Relaxed point defects in MgSiAl6As8 (Pmn21)

Each is one defect in a periodic cell, named by the atoms that it adds and removes. Nearby atoms may have rearranged, and its site needn't be the most stable one. Unless it was free, the lattice is the bulk crystal's, which may come from another functional.

One interstitial As atom (Al24As33Mg4Si4, charge +3), relaxed in r2SCAN:
65
Lattice="-8.0692 0 6.6006 -8.0692 0 -6.6006 0 -13.8371 0" pbc="T T T"
Mg -8.071 -1.193 -6.57
As -8.084 -10.391 -5.658
As -9.918 -11.53 -4.176
As -6.221 -11.526 -4.171
As -8.07 -8.07 -4.138
As -10.089 -4.654 -4.134
As -6.05 -4.653 -4.133
As -8.067 -1.149 -4.003
Al -12.124 -5.762 -3.277
Al -4.014 -5.763 -3.277
Al -8.07 -5.685 -3.273
Al -10.118 -2.347 -3.293
Al -6.016 -2.347 -3.288
Si -8.067 -12.764 -3.246
Al -10.105 -9.176 -3.224
Al -6.037 -9.179 -3.225
As -8.073 -12.638 -0.908
As -2.138 -2.309 -0.851
As -11.96 -12.873 -0.776
As -4.188 -12.875 -0.79
As -14.101 -9.243 -0.79
As -10.105 -9.248 -0.786
As -6.041 -9.248 -0.788
As -2.041 -9.242 -0.786
As -12.119 -5.827 -0.818
As -8.074 -5.773 -0.822
As -4.026 -5.829 -0.82
As -10.163 -2.374 -0.84
As -5.98 -2.375 -0.835
As -14.004 -2.309 -0.85
Al -13.94 -11.683 -0.113
Al -2.207 -11.69 -0.122
Al -10.026 -11.551 0.01
Al -6.116 -11.55 0.007
Al -8.072 -8.084 0.026
Al -10.129 -4.669 0.004
Al -6.015 -4.67 0.003
Al -14.056 -4.603 0.01
Al -2.088 -4.603 0.009
Si -12.067 -1.309 -0.02
Si -4.073 -1.307 -0.021
Al -12.083 -8.082 0.068
Al -4.064 -8.083 0.067
Mg -8.072 -1.177 0.056
As -12.12 -1.29 2.332
As -4.012 -1.283 2.333
As -9.972 -11.51 2.469
As -6.163 -11.51 2.468
As -12.076 -8.115 2.524
As -4.065 -8.113 2.521
As -8.069 -8.008 2.495
As -10.078 -4.611 2.463
As -6.06 -4.61 2.461
As -8.067 -1.061 2.651
Mg -12.047 -12.776 3.233
Mg -4.094 -12.775 3.247
Si -8.068 -12.61 3.273
Al -10.01 -9.217 3.304
Al -6.126 -9.216 3.304
Al -8.069 -5.703 3.28
Al -10.124 -2.305 3.293
Al -6.009 -2.303 3.293
As -8.072 -12.594 5.694
As -8.073 -5.601 5.739
Al -8.069 -7.872 6.525

One interstitial As atom (Al24As33Mg4Si4, charge -1), relaxed in r2SCAN:
65
Lattice="-8.0692 0 6.6006 -8.0692 0 -6.6006 0 -13.8371 0" pbc="T T T"
Al -8.074 -8.046 -6.578
Mg -8.057 -1.12 -6.587
As -7.942 -2.321 -4.269
As -9.109 -0.158 -4.311
As -6.07 -11.441 -4.139
As -10.018 -11.158 -4.099
As -8.037 -7.967 -4.108
As -10.216 -4.786 -4.093
As -5.916 -4.774 -4.116
Mg -11.876 -12.808 -3.356
Si -8.093 -12.249 -3.292
Al -6.064 -9.166 -3.279
Al -8.062 -5.676 -3.304
Al -10.156 -2.454 -3.295
Al -5.814 -2.493 -3.256
Mg -4.007 -12.712 -3.235
Al -10.086 -8.949 -3.236
As -8.018 -12.511 -0.944
As -13.998 -2.297 -0.865
As -2.112 -2.317 -0.86
As -14.105 -9.199 -0.808
As -10.091 -9.165 -0.785
As -6.028 -9.195 -0.809
As -2.016 -9.228 -0.817
As -12.114 -5.794 -0.819
As -4.014 -5.799 -0.815
As -8.061 -5.7 -0.828
As -10.158 -2.302 -0.847
As -5.915 -2.306 -0.83
As -12.062 -12.759 -0.745
As -3.984 -12.771 -0.645
Mg -8.042 -1.079 -0.065
Al -14.11 -11.527 -0.015
Al -10.034 -11.516 -0.007
Al -6.026 -11.51 0.042
Al -12.104 -8.064 0.042
Al -4.016 -8.078 0.018
Al -8.052 -8.033 0.027
Al -14.065 -4.59 0.035
Al -10.124 -4.61 -0.002
Al -6.002 -4.617 0.007
Si -12.083 -1.21 -0.039
Si -4.004 -1.238 0.025
Al -1.93 -11.546 0.076
Al -2.057 -4.609 0.057
As -12.091 -1.222 2.335
As -4.1 -1.367 2.369
As -9.946 -11.552 2.461
As -6.052 -11.587 2.499
As -12.049 -8.161 2.498
As -8.06 -8.058 2.498
As -4.136 -8.107 2.48
As -10.061 -4.621 2.469
As -6.122 -4.637 2.472
As -8.088 -1.062 2.553
Si -8.017 -12.622 3.286
Al -10.016 -9.263 3.32
Al -6.103 -9.282 3.327
Al -12.006 -5.865 3.33
Al -8.085 -5.766 3.334
Al -4.155 -5.836 3.321
Al -10.116 -2.291 3.279
Al -6.098 -2.332 3.278
As -8.031 -12.583 5.649
As -8.065 -5.697 5.807

One interstitial As atom (Al24As33Mg4Si4, charge -3), relaxed in r2SCAN:
65
Lattice="-8.0692 0 6.6006 -8.0692 0 -6.6006 0 -13.8371 0" pbc="T T T"
Mg -8.046 -1.084 -6.541
As -10.086 -11.534 -4.191
As -7.968 -8.091 -4.192
As -10.06 -4.684 -4.09
As -6.128 -4.48 -4.117
As -6.412 -11.69 -3.972
As -8.181 -1.103 -3.956
Al -5.837 -9.267 -3.472
Al -9.994 -9.224 -3.353
Mg -12.099 -12.77 -3.276
Al -12.105 -5.837 -3.279
Al -8.023 -5.812 -3.306
Al -10.133 -2.387 -3.265
Al -6.081 -2.193 -3.283
Si -8.307 -12.7 -3.19
Al -4.033 -5.363 -3.169
As -14.133 -9.208 -0.903
As -10.082 -9.214 -0.906
As -6 -9.242 -0.932
As -2.075 -9.246 -0.93
As -4.038 -12.803 -0.768
As -8.231 -12.554 -0.835
As -12.108 -5.892 -0.806
As -8.058 -5.746 -0.828
As -14.031 -2.368 -0.801
As -10.183 -2.366 -0.802
As -5.977 -2.295 -0.811
As -2.099 -2.292 -0.814
As -12.105 -12.881 -0.714
As -4.038 -5.722 -0.736
Al -6.11 -11.567 -0.074
Al -1.962 -11.571 -0.076
Al -8.05 -8.121 -0.072
Al -4.036 -8.095 -0.041
Al -14.063 -4.674 0.012
Al -10.152 -4.672 0.013
Si -12.106 -1.274 0.004
Si -4.037 -1.221 -0.005
Al -6.042 -4.602 0.052
Al -2.035 -4.6 0.053
Mg -8.097 -1.083 0.059
Al -13.99 -11.475 0.216
Al -10.22 -11.477 0.219
Al -12.105 -8.209 0.199
As -12.103 -10.302 1.582
As -6.046 -11.533 2.414
As -8.167 -8.095 2.408
As -4.034 -8.135 2.436
As -4.035 -1.319 2.37
As -12.105 -1.208 2.385
As -6.079 -4.683 2.509
As -10.01 -4.479 2.483
As -9.727 -11.694 2.631
As -12.101 -7.552 2.624
As -7.956 -1.099 2.644
Al -10.298 -9.272 3.128
Mg -12.105 -12.566 3.183
Al -6.141 -9.223 3.252
Al -8.115 -5.813 3.295
Al -6.005 -2.386 3.338
Al -10.057 -2.192 3.314
Si -7.826 -12.698 3.408
As -7.91 -12.556 5.763
As -8.091 -5.745 5.773
Al -8.096 -8.119 6.531

One interstitial As atom (Al24As33Mg4Si4, charge +2, atomic moments summing to 0.5 μB), relaxed in r2SCAN:
65
Lattice="-8.0692 0 6.6006 -8.0692 0 -6.6006 0 -13.8371 0" pbc="T T T"
Mg -8.071 -1.196 -6.589
Al -8.07 -7.908 -6.549
As -8.081 -10.431 -5.618
As -9.928 -11.509 -4.159
As -6.213 -11.507 -4.156
As -10.089 -4.632 -4.12
As -6.05 -4.631 -4.119
As -8.068 -7.931 -4.046
As -8.066 -1.125 -4.011
Al -12.109 -5.774 -3.261
Al -4.028 -5.774 -3.261
Al -10.133 -2.325 -3.314
Al -5.999 -2.325 -3.31
Si -8.069 -12.734 -3.242
Al -10.065 -9.145 -3.223
Al -6.074 -9.148 -3.223
Al -8.069 -5.639 -3.207
As -8.075 -12.632 -0.906
As -10.196 -2.373 -0.862
As -5.947 -2.373 -0.858
As -14.007 -2.322 -0.856
As -2.135 -2.322 -0.858
As -12.012 -12.841 -0.779
As -4.139 -12.842 -0.79
As -14.12 -9.243 -0.775
As -10.1 -9.237 -0.779
As -6.046 -9.236 -0.781
As -2.023 -9.244 -0.774
As -12.118 -5.839 -0.799
As -4.028 -5.839 -0.8
As -8.073 -5.728 -0.765
Al -14.061 -11.694 -0.156
Al -2.09 -11.7 -0.163
Al -10.049 -11.548 -0.005
Al -6.098 -11.547 -0.008
Al -8.072 -8.068 0.038
Al -10.144 -4.653 0.031
Al -6.001 -4.655 0.031
Al -14.067 -4.615 0.018
Al -2.078 -4.615 0.018
Si -12.082 -1.279 -0.036
Si -4.059 -1.277 -0.038
Mg -8.072 -1.205 -0.037
Al -12.091 -8.104 0.078
Al -4.053 -8.103 0.077
As -12.103 -1.269 2.32
As -4.03 -1.266 2.32
As -9.961 -11.527 2.443
As -6.172 -11.527 2.443
As -12.076 -8.129 2.537
As -4.064 -8.128 2.535
As -8.068 -8.016 2.506
As -10.09 -4.629 2.486
As -6.047 -4.626 2.485
As -8.068 -1.139 2.534
Mg -12.049 -12.755 3.227
Mg -4.091 -12.756 3.24
Si -8.067 -12.704 3.188
Al -10.002 -9.238 3.321
Al -6.133 -9.237 3.322
Al -8.068 -5.717 3.304
Al -10.118 -2.316 3.281
Al -6.015 -2.313 3.282
As -8.073 -12.693 5.545
As -8.073 -5.646 5.764

One interstitial As atom (Al24As33Mg4Si4, charge -2, atomic moments summing to 0.5 μB), relaxed in r2SCAN:
65
Lattice="-8.0692 0 6.6006 -8.0692 0 -6.6006 0 -13.8371 0" pbc="T T T"
Mg -8.054 -1.097 -6.541
As -10.07 -11.543 -4.176
As -7.987 -8.08 -4.185
As -10.073 -4.686 -4.109
As -6.117 -4.508 -4.128
As -6.398 -11.679 -3.985
As -8.17 -1.129 -3.955
Al -5.909 -9.277 -3.42
Al -9.999 -9.231 -3.351
Mg -12.1 -12.754 -3.251
Al -12.104 -5.843 -3.297
Al -8.037 -5.801 -3.309
Al -10.142 -2.39 -3.27
Al -6.068 -2.217 -3.279
Si -8.288 -12.727 -3.201
Al -4.033 -5.423 -3.22
As -14.142 -9.201 -0.898
As -10.072 -9.205 -0.9
As -6.011 -9.243 -0.904
As -2.063 -9.246 -0.902
As -8.208 -12.566 -0.847
As -12.108 -5.853 -0.827
As -4.038 -5.751 -0.781
As -8.061 -5.728 -0.834
As -14.02 -2.337 -0.807
As -10.195 -2.336 -0.808
As -5.967 -2.294 -0.811
As -2.11 -2.292 -0.813
As -12.107 -12.814 -0.675
As -4.039 -12.794 -0.739
Al -6.109 -11.571 -0.056
Al -1.963 -11.574 -0.058
Al -8.051 -8.094 -0.061
Al -4.037 -8.102 -0.036
Al -14.066 -4.647 0.001
Al -10.148 -4.647 0.001
Al -6.029 -4.606 0.03
Al -2.047 -4.604 0.03
Si -12.107 -1.238 0.021
Si -4.038 -1.217 0.006
Al -12.106 -8.166 0.093
Mg -8.091 -1.095 0.058
Al -14.044 -11.453 0.19
Al -10.169 -11.454 0.194
As -12.103 -10.273 1.66
As -6.062 -11.541 2.428
As -8.15 -8.084 2.415
As -4.034 -8.148 2.438
As -4.035 -1.302 2.38
As -12.105 -1.208 2.396
As -6.066 -4.685 2.492
As -10.02 -4.507 2.472
As -9.736 -11.682 2.618
As -12.102 -7.66 2.573
As -7.968 -1.125 2.643
Al -10.227 -9.282 3.182
Mg -12.103 -12.595 3.253
Al -6.137 -9.23 3.252
Al -8.101 -5.802 3.291
Al -5.997 -2.388 3.332
Al -10.07 -2.216 3.319
Si -7.844 -12.726 3.398
As -7.934 -12.57 5.752
As -8.086 -5.727 5.766
Al -8.095 -8.092 6.542

One interstitial Mg atom (Al24As32Mg5Si4, charge +2), relaxed in r2SCAN:
65
Lattice="-8.0692 0 6.6006 -8.0692 0 -6.6006 0 -13.8371 0" pbc="T T T"
Mg -8.054 -10.302 -5.506
As -9.96 -11.527 -4.155
As -6.147 -11.528 -4.153
As -8.05 -8.016 -4.133
As -10.066 -4.621 -4.129
As -6.041 -4.619 -4.13
As -8.053 -1.097 -4.014
Si -8.054 -12.69 -3.277
Al -12.101 -5.749 -3.288
Al -8.053 -5.69 -3.279
Al -10.1 -2.308 -3.3
Al -6.004 -2.307 -3.299
Al -10.077 -9.177 -3.248
Al -6.027 -9.18 -3.248
As -8.058 -12.597 -0.926
As -11.981 -12.824 -0.759
As -4.133 -12.821 -0.758
As -14.112 -9.224 -0.782
As -10.086 -9.218 -0.799
As -6.025 -9.219 -0.798
As -2 -9.224 -0.781
As -12.102 -5.805 -0.824
As -4.014 -5.803 -0.825
As -8.058 -5.732 -0.823
As -13.993 -2.284 -0.848
As -10.158 -2.332 -0.843
As -5.955 -2.331 -0.842
As -2.123 -2.286 -0.848
Al -13.977 -11.644 -0.095
Al -2.135 -11.644 -0.091
Al -10.017 -11.525 0.014
Al -6.097 -11.526 0.015
Al -12.084 -8.073 0.041
Al -8.055 -8.055 0.02
Al -4.025 -8.072 0.04
Al -14.035 -4.576 0.012
Al -10.118 -4.632 -0.001
Al -5.998 -4.631 -0.002
Al -2.079 -4.578 0.012
Si -12.063 -1.262 -0.012
Si -4.049 -1.259 -0.011
Mg -16.127 -1.131 0.005
Mg -8.056 -1.136 0.032
As -12.095 -1.26 2.343
As -4.008 -1.261 2.343
As -9.956 -11.502 2.477
As -6.149 -11.504 2.479
As -12.063 -8.1 2.505
As -4.043 -8.101 2.504
As -8.051 -8.006 2.493
As -10.065 -4.596 2.46
As -6.041 -4.594 2.46
As -8.053 -1.048 2.62
Mg -12.052 -12.737 3.26
Mg -4.053 -12.739 3.259
Si -8.054 -12.606 3.299
Al -10.005 -9.204 3.321
Al -6.098 -9.204 3.322
Al -12.076 -5.749 3.313
Al -8.053 -5.7 3.263
Al -10.101 -2.286 3.291
Al -6.004 -2.284 3.291
As -8.057 -12.559 5.691
As -8.057 -5.574 5.73
Al -8.055 -7.838 6.513

One interstitial Mg atom (Al24As32Mg5Si4, charge +1, atomic moments summing to 0.4 μB), relaxed in r2SCAN:
65
Lattice="-8.0692 0 6.6006 -8.0692 0 -6.6006 0 -13.8371 0" pbc="T T T"
Mg -8.055 -1.094 -6.587
Mg -8.062 -10.311 -5.532
As -9.998 -11.517 -4.186
As -6.12 -11.512 -4.176
As -8.052 -8.022 -4.136
As -10.065 -4.626 -4.127
As -6.042 -4.626 -4.127
As -8.05 -1.094 -4.007
Si -8.056 -12.662 -3.264
Al -10.087 -9.192 -3.27
Al -6.02 -9.187 -3.266
Al -12.103 -5.753 -3.287
Al -8.053 -5.707 -3.282
Al -10.089 -2.309 -3.307
Al -6.011 -2.309 -3.305
As -8.054 -12.593 -0.888
As -11.973 -12.838 -0.758
As -4.148 -12.848 -0.767
As -14.131 -9.201 -0.778
As -10.095 -9.23 -0.809
As -6.016 -9.226 -0.807
As -1.973 -9.194 -0.779
As -12.101 -5.801 -0.823
As -4.011 -5.802 -0.822
As -8.06 -5.747 -0.822
As -13.989 -2.27 -0.839
As -10.149 -2.344 -0.846
As -5.96 -2.35 -0.845
As -2.12 -2.271 -0.838
Al -13.961 -11.62 -0.086
Al -2.169 -11.617 -0.091
Al -10.022 -11.534 0.031
Al -6.087 -11.537 0.029
Al -12.091 -8.078 0.034
Al -8.057 -8.073 0.011
Al -4.016 -8.079 0.034
Al -14.032 -4.56 0.013
Al -10.113 -4.637 -0.001
Al -6.003 -4.643 -0.004
Al -2.078 -4.561 0.013
Si -12.045 -1.259 -0.013
Si -4.064 -1.263 -0.013
Mg -8.052 -1.135 0.035
As -12.088 -1.276 2.342
As -4.015 -1.279 2.343
As -9.97 -11.507 2.492
As -6.136 -11.512 2.49
As -12.055 -8.09 2.501
As -4.052 -8.094 2.501
As -8.051 -8.016 2.487
As -10.063 -4.6 2.462
As -6.043 -4.601 2.459
As -8.05 -1.067 2.616
Mg -4.036 -12.753 3.264
Mg -12.073 -12.749 3.258
Si -8.055 -12.614 3.303
Al -10.006 -9.204 3.331
Al -6.097 -9.211 3.332
Al -12.072 -5.751 3.314
Al -8.052 -5.708 3.269
Al -10.093 -2.29 3.299
Al -6.008 -2.293 3.297
As -8.062 -12.525 5.693
As -8.054 -5.53 5.729
Al -8.052 -7.809 6.508

One interstitial Al atom (Al25As32Mg4Si4, charge +3), relaxed in r2SCAN:
65
Lattice="-8.0692 0 6.6006 -8.0692 0 -6.6006 0 -13.8371 0" pbc="T T T"
Mg -8.075 -1.148 -6.565
Al -8.073 -10.293 -5.536
As -9.886 -11.484 -4.174
As -6.248 -11.487 -4.173
As -8.065 -8.082 -4.112
As -10.087 -4.639 -4.107
As -6.048 -4.638 -4.107
As -8.068 -1.13 -3.987
Al -12.122 -5.752 -3.252
Al -4.013 -5.751 -3.252
Al -8.067 -5.685 -3.265
Al -10.12 -2.327 -3.271
Al -6.014 -2.326 -3.269
Si -8.067 -12.743 -3.232
Al -10.11 -9.166 -3.191
Al -6.025 -9.17 -3.191
As -8.074 -12.618 -0.891
As -11.982 -12.836 -0.757
As -4.164 -12.834 -0.758
As -10.106 -9.234 -0.754
As -6.036 -9.234 -0.755
As -12.122 -5.821 -0.792
As -8.073 -5.755 -0.808
As -4.024 -5.819 -0.792
As -14.009 -2.289 -0.829
As -10.172 -2.35 -0.817
As -5.973 -2.348 -0.815
As -2.139 -2.291 -0.832
As -14.136 -9.248 -0.733
As -2.005 -9.248 -0.732
Al -13.987 -11.668 -0.093
Al -2.159 -11.668 -0.092
Al -10.031 -11.54 0.046
Al -6.114 -11.54 0.044
Al -14.044 -4.58 0.038
Al -10.132 -4.649 0.022
Al -6.012 -4.648 0.021
Al -2.098 -4.581 0.038
Si -12.077 -1.278 0.004
Si -4.066 -1.275 0.004
Al -12.095 -8.077 0.096
Al -8.07 -8.065 0.054
Al -4.045 -8.076 0.094
Mg -8.073 -1.16 0.069
As -12.125 -1.25 2.361
As -4.009 -1.25 2.36
As -9.97 -11.502 2.504
As -6.165 -11.505 2.505
As -8.066 -7.992 2.526
As -10.08 -4.595 2.484
As -6.055 -4.593 2.485
As -12.066 -8.107 2.554
As -4.07 -8.107 2.552
As -8.067 -1.052 2.658
Mg -12.084 -12.72 3.249
Mg -4.052 -12.72 3.249
Si -8.069 -12.612 3.312
Al -10 -9.21 3.346
Al -6.133 -9.212 3.346
Al -8.067 -5.686 3.295
Al -10.126 -2.282 3.309
Al -6.008 -2.281 3.312
As -8.074 -12.554 5.717
As -8.071 -5.583 5.765
Al -8.069 -7.849 6.54

One interstitial Al atom (Al25As32Mg4Si4, charge +2, atomic moments summing to 0.4 μB), loosely relaxed in r2SCAN:
65
Lattice="-8.0692 0 6.6006 -8.0692 0 -6.6006 0 -13.8371 0" pbc="T T T"
Mg -8.071 -1.135 -6.57
Al -8.075 -10.332 -5.486
As -9.948 -11.517 -4.142
As -6.191 -11.516 -4.138
As -8.067 -8.05 -4.114
As -10.08 -4.634 -4.108
As -6.057 -4.632 -4.107
As -8.067 -1.113 -3.988
Al -12.117 -5.753 -3.261
Al -4.02 -5.752 -3.261
Al -8.068 -5.699 -3.251
Al -10.116 -2.321 -3.277
Al -6.017 -2.32 -3.274
Si -8.069 -12.713 -3.234
Al -10.102 -9.173 -3.213
Al -6.035 -9.175 -3.212
As -8.074 -12.605 -0.888
As -14.12 -9.221 -0.76
As -10.102 -9.23 -0.767
As -6.04 -9.23 -0.768
As -2.02 -9.221 -0.757
As -12.116 -5.807 -0.799
As -4.029 -5.806 -0.8
As -8.073 -5.746 -0.795
As -14.007 -2.291 -0.821
As -10.173 -2.343 -0.821
As -5.971 -2.343 -0.817
As -2.136 -2.292 -0.823
As -12 -12.831 -0.732
As -4.147 -12.832 -0.741
Al -14.002 -11.631 -0.075
Al -2.145 -11.635 -0.077
Al -10.039 -11.537 0.044
Al -6.105 -11.538 0.041
Al -8.071 -8.066 0.05
Al -14.058 -4.587 0.032
Al -10.13 -4.64 0.025
Al -6.013 -4.641 0.024
Al -2.085 -4.587 0.032
Si -12.075 -1.267 0.007
Si -4.066 -1.266 0.006
Al -12.097 -8.074 0.065
Al -4.043 -8.073 0.064
Mg -8.072 -1.15 0.056
As -12.111 -1.269 2.363
As -4.022 -1.266 2.363
As -9.972 -11.508 2.505
As -6.162 -11.51 2.504
As -12.077 -8.101 2.528
As -4.06 -8.1 2.526
As -8.067 -8.009 2.522
As -10.078 -4.602 2.487
As -6.058 -4.601 2.486
As -8.067 -1.062 2.642
Mg -12.072 -12.746 3.277
Mg -4.064 -12.746 3.285
Si -8.068 -12.619 3.319
Al -10.021 -9.207 3.346
Al -6.113 -9.209 3.344
Al -8.067 -5.703 3.303
Al -10.116 -2.292 3.317
Al -6.016 -2.291 3.318
As -8.073 -12.56 5.712
As -8.072 -5.599 5.766
Al -8.068 -7.887 6.547

One interstitial Si atom (Al24As32Mg4Si5, charge +2), loosely relaxed in r2SCAN:
65
Lattice="-8.0692 0 6.6006 -8.0692 0 -6.6006 0 -13.8371 0" pbc="T T T"
As -10.003 -11.5 -4.162
As -6.166 -11.544 -4.166
As -8.059 -8.039 -4.146
As -10.073 -4.612 -4.12
As -6.069 -4.625 -4.117
As -8.176 -1.005 -4.084
Al -6.185 -2.215 -3.419
Mg -12.103 -12.694 -3.281
Si -8.096 -12.57 -3.337
Al -10.042 -9.203 -3.316
Al -6.106 -9.245 -3.314
Al -12.102 -5.775 -3.298
Al -8.084 -5.774 -3.283
Al -10.134 -2.306 -3.312
Si -4.021 -3.453 -2.306
As -8.062 -12.571 -0.982
As -14.113 -9.238 -0.857
As -10.097 -9.242 -0.855
As -6.045 -9.207 -0.853
As -2.027 -9.21 -0.854
As -4.037 -5.799 -0.857
As -5.907 -2.33 -0.884
As -2.162 -2.326 -0.887
As -12.105 -5.832 -0.827
As -8.097 -5.746 -0.822
As -14.013 -2.337 -0.848
As -10.194 -2.334 -0.848
As -12.107 -12.79 -0.692
As -4.039 -12.725 -0.732
Mg -8.097 -1.09 -0.067
Al -10.057 -11.551 -0.025
Al -14.154 -11.547 -0.025
Al -6.086 -11.517 -0.018
Al -1.988 -11.518 -0.017
Al -12.104 -8.135 -0.033
Al -8.083 -8.093 -0.006
Al -4.034 -8.14 0.01
Al -6.062 -4.675 0.034
Al -2.011 -4.674 0.035
Al -14.061 -4.637 -0.008
Al -10.148 -4.636 -0.011
Si -12.105 -1.237 -0.031
Si -4.036 -1.123 0.017
As -9.967 -11.544 2.434
As -6.133 -11.496 2.441
As -12.102 -8.212 2.427
As -12.101 -1.269 2.374
As -4.03 -1.235 2.361
As -4.03 -8.097 2.465
As -8.075 -8.038 2.455
As -10.063 -4.622 2.485
As -6.062 -4.611 2.482
As -7.95 -1 2.516
Al -12.102 -5.916 3.224
Al -9.942 -2.207 3.172
Mg -12.101 -12.69 3.292
Si -8.038 -12.568 3.266
Al -10.028 -9.244 3.285
Al -6.089 -9.199 3.284
Al -8.048 -5.772 3.321
Al -5.995 -2.305 3.289
As -8.082 -12.57 5.623
As -8.046 -5.742 5.781
Mg -8.036 -1.09 6.535
Al -8.059 -8.091 6.594

One interstitial Si atom (Al24As32Mg4Si5, charge +1, atomic moments summing to 0.4 μB), loosely relaxed in r2SCAN:
65
Lattice="-8.0692 0 6.6006 -8.0692 0 -6.6006 0 -13.8371 0" pbc="T T T"
Al -8.071 -8.079 -6.589
As -9.973 -11.5 -4.184
As -6.15 -11.541 -4.172
As -8.059 -8.037 -4.125
As -10.075 -4.63 -4.108
As -6.066 -4.619 -4.111
As -8.125 -1.03 -4.086
Si -8.081 -12.592 -3.355
Al -6.088 -2.212 -3.427
Al -10.031 -9.218 -3.288
Al -6.087 -9.237 -3.309
Al -12.1 -5.79 -3.281
Al -8.074 -5.762 -3.269
Al -4.032 -5.839 -3.263
Al -10.109 -2.312 -3.337
Si -4.021 -3.391 -2.258
As -8.076 -12.588 -0.996
As -14.003 -2.322 -0.886
As -10.203 -2.321 -0.889
As -5.925 -2.347 -0.86
As -2.141 -2.343 -0.861
As -12.108 -12.696 -0.813
As -14.123 -9.218 -0.832
As -10.089 -9.223 -0.83
As -6.05 -9.226 -0.842
As -2.025 -9.225 -0.841
As -4.038 -5.904 -0.777
As -12.106 -5.823 -0.813
As -8.092 -5.735 -0.806
As -4.039 -12.742 -0.746
Si -12.103 -1.14 -0.14
Mg -8.113 -1.106 -0.066
Al -14.151 -11.534 -0.039
Al -10.061 -11.539 -0.039
Al -6.102 -11.535 -0.04
Al -1.976 -11.534 -0.038
Al -12.105 -8.117 -0.001
Al -8.073 -8.081 0.013
Al -6.03 -4.697 0.042
Al -2.044 -4.696 0.042
Al -14.059 -4.613 0.002
Al -10.151 -4.613 0
Si -4.034 -1.147 0.015
Al -4.037 -8.193 0.073
As -12.099 -1.261 2.227
As -9.985 -11.541 2.428
As -6.163 -11.496 2.417
As -4.03 -1.249 2.357
As -12.102 -8.151 2.461
As -4.031 -8.137 2.52
As -8.076 -8.035 2.477
As -10.064 -4.616 2.49
As -6.057 -4.629 2.493
As -7.998 -1.024 2.516
Mg -4.034 -12.675 3.223
Si -8.054 -12.588 3.249
Al -10.033 -2.205 3.165
Mg -12.102 -12.745 3.266
Al -10.048 -9.236 3.291
Al -6.102 -9.215 3.312
Al -8.058 -5.76 3.332
Al -6.016 -2.312 3.268
As -8.07 -12.584 5.608
As -8.052 -5.731 5.795
Mg -8.02 -1.103 6.534

Mg in place of one As atom (Al24As31Mg5Si4, charge +1), loosely relaxed in r2SCAN:
64
Lattice="-8.0692 0 6.6006 -8.0692 0 -6.6006 0 -13.8371 0" pbc="T T T"
Al -8.101 -8.01 -6.546
Mg -8.078 -1.195 -6.478
Mg -7.099 -10.988 -5.13
As -9.666 -11.551 -4.138
As -7.929 -8.092 -4.073
As -10.07 -4.706 -4.105
As -6.018 -4.649 -4.113
As -8.153 -1.27 -3.908
Mg -11.846 -12.746 -3.354
Mg -4.708 -12.349 -3.416
Al -5.823 -9.352 -3.296
Al -9.936 -9.244 -3.258
Al -12.092 -5.827 -3.271
Al -8.021 -5.766 -3.268
Al -3.983 -5.727 -3.257
Al -6.03 -2.348 -3.287
Si -7.737 -12.885 -3.229
Al -10.2 -2.411 -3.248
Al -13.975 -11.59 -1.31
As -8.01 -12.607 -0.844
As -10.049 -9.238 -0.798
As -5.992 -9.248 -0.793
As -2 -9.219 -0.798
As -12.098 -5.831 -0.806
As -4.03 -5.813 -0.792
As -8.063 -5.723 -0.8
As -14.044 -2.324 -0.817
As -10.238 -2.332 -0.787
As -5.96 -2.332 -0.815
As -2.141 -2.298 -0.816
As -11.985 -12.803 -0.719
As -4.047 -12.766 -0.748
As -14.091 -9.211 -0.731
Al -2.013 -11.534 0.004
Al -8.019 -8.064 0
Al -4.015 -8.098 0.039
Al -14.06 -4.637 0.028
Al -10.133 -4.636 0.042
Al -6.002 -4.63 0.036
Al -2.073 -4.615 0.033
Si -12.149 -1.248 0.039
Mg -8.091 -1.155 0.027
Si -4.06 -1.23 -0.004
Al -9.99 -11.529 0.06
Al -6.021 -11.549 0.079
Al -12.024 -8.096 0.066
As -4.056 -1.259 2.365
As -12.216 -1.049 2.413
As -10.14 -11.544 2.539
As -3.977 -8.188 2.521
As -11.981 -8.03 2.516
As -8.046 -7.989 2.483
As -6.04 -4.621 2.505
As -10.075 -4.52 2.505
As -8.115 -1.072 2.626
As -6.201 -11.525 2.66
Si -8.215 -12.657 3.324
Al -9.991 -9.214 3.319
Al -6.095 -9.116 3.349
Al -8.078 -5.689 3.33
Al -6.049 -2.293 3.321
Al -10.21 -2.193 3.322
As -8.056 -12.64 5.733
As -8.07 -5.7 5.801
